Relaxed point defects in NdIr3B2 (P6/mmm)

Each is one defect in a periodic cell, named by the atoms that it adds and removes. Nearby atoms may have rearranged, and its site needn't be the most stable one. Unless it was free, the lattice is the bulk crystal's, which may come from another functional.

One interstitial H atom (B4HIr6Nd2), relaxed in r2SCAN with the lattice free:
13
Lattice="2.8009 4.8026 0 2.7588 -4.7783 -0.0001 0 0.0001 -6.294" pbc="T T T"
B 2.807 -1.63 -6.278
B 2.871 1.593 -6.277
Ir 2.819 -0.064 -4.685
H 1.257 0.661 -4.685
Ir 1.41 2.376 -4.685
Ir 4.203 2.362 -4.685
B 2.807 -1.63 -3.091
B 2.871 1.593 -3.092
Nd 2.747 4.706 -3.048
Ir 2.781 -0.041 -1.538
Ir 1.411 2.331 -1.538
Ir 4.196 2.358 -1.538
Nd 2.747 4.706 -0.027
